Relaxed structures: R-3m BaSiF6(10-10) on I-42m Ag2BaGeS4(001)

1 cell of BaSiF6(10-10) on 1 of Ag2BaGeS4(001), with [1-210] along [010]; the film is strained by −1.8% and −4.5% in the plane and +3.5% along its normal. The learned potential PET-MAD placed the film on the substrate, for up to three pairs of terminations. DFT then relaxed up to 6 Å on each side of the interface, with the rest of the substrate held and the rest of the film rigid, and the same atoms of each slab alone.

The interface (Ag12Ba15F54Ge6S24Si9), relaxed in r2SCAN+rVV10:
120
Lattice="6.8125 0 0 0 6.8125 0 0 0 57.6" pbc="T T F"
S 1.258 1.415 7.013
S 5.536 5.429 7
Ag 6.803 3.42 7.096
Ge 6.805 0.008 8.178
Ba 3.406 3.408 8.439
S 5.498 1.253 9.51
S 1.311 5.57 9.494
Ag 0 3.415 10.199
Ag 3.403 0 10.309
S 2.094 2.119 11.082
S 4.715 4.698 11.083
Ba 0 0 12.313
Ge 3.406 3.406 12.313
S 4.7 2.113 13.564
S 2.113 4.7 13.564
Ag 3.406 0 14.313
Ag 0 3.406 14.313
S 1.293 1.293 15.062
S 5.519 5.519 15.062
Ge 0 0 16.313
Ba 3.406 3.406 16.313
S 5.519 1.293 17.564
S 1.293 5.519 17.564
Ag 3.406 0 18.314
Ag 0 3.406 18.314
S 2.113 2.113 19.063
S 4.7 4.7 19.063
Ba 0 0 20.314
Ge 3.406 3.406 20.314
S 4.7 2.113 21.565
S 2.113 4.7 21.565
Ag 3.406 0 22.314
Ag 0 3.406 22.314
S 1.293 1.293 23.063
S 5.519 5.519 23.063
Ge 0 0 24.314
Ba 3.406 3.406 24.314
S 5.493 1.289 25.544
S 1.28 5.528 25.582
Ag 0.017 3.394 26.166
Ag 3.426 6.729 26.495
S 2.127 2.089 27.023
S 4.753 4.635 27.155
Ba 6.739 0.152 28.305
Ge 3.368 3.363 28.36
S 2.023 4.782 29.386
Ag 3.335 6.808 29.58
S 4.506 2.093 29.757
F 0.771 1.446 30.689
F 6.3 6.289 31.055
F 1.748 6.34 31.8
Ba 0.428 3.906 32.041
Si 0.427 0.488 32.065
F 5.914 1.476 32.404
F 4.089 5.886 32.841
F 1.388 1.553 32.975
F 2.773 3.887 33.242
F 0.06 6.355 33.413
F 5.097 3.856 33.571
Ba 3.829 1.431 34.144
Si 3.848 4.86 34.127
F 2.558 5.824 34.671
F 0.512 3.62 34.942
F 4.892 5.818 35.054
F 3.676 3.824 35.449
F 1.615 1.584 35.635
F 6.076 1.665 35.564
Si 0.45 2.615 36.298
Ba 0.421 6.024 36.292
F 1.633 3.564 37.004
F 6.101 3.643 37.002
F 3.871 1.344 37.065
F 0.403 1.619 37.662
F 4.984 6.132 37.722
F 2.643 6.207 37.722
Si 3.841 0.345 38.429
Ba 3.842 3.752 38.431
F 5.039 1.293 39.135
F 2.695 1.372 39.134
F 0.465 5.885 39.196
F 3.809 6.161 39.794
F 1.578 3.861 39.854
F 6.05 3.936 39.854
Ba 0.436 1.481 40.562
Si 0.434 4.887 40.56
F 3.871 3.615 41.328
F 1.633 5.835 41.267
F 6.101 5.914 41.266
F 0.403 3.89 41.925
F 4.984 1.59 41.986
F 2.643 1.665 41.985
Si 3.841 2.616 42.692
Ba 3.842 6.022 42.694
F 2.695 3.643 43.397
F 5.039 3.564 43.398
F 0.465 1.344 43.459
F 3.809 1.619 44.057
F 1.578 6.132 44.117
F 6.05 6.207 44.117
Si 0.433 0.345 44.828
Ba 0.443 3.742 44.833
F 6.087 1.359 45.536
F 1.611 1.31 45.556
F 3.832 5.961 45.687
F 2.658 3.956 46.24
F 5.026 3.971 46.242
F 0.435 6.15 46.186
Ba 3.849 1.546 46.983
Si 3.838 4.905 47.002
F 2.661 5.896 47.731
F 5.002 5.902 47.747
F 0.448 3.469 47.834
F 3.844 3.869 48.302
F 1.635 1.504 48.534
F 6.053 1.502 48.54
Ba 0.433 5.872 49.085
Si 0.441 2.515 49.271
F 1.614 3.513 49.926
F 6.077 3.506 49.925
F 0.427 1.441 50.56
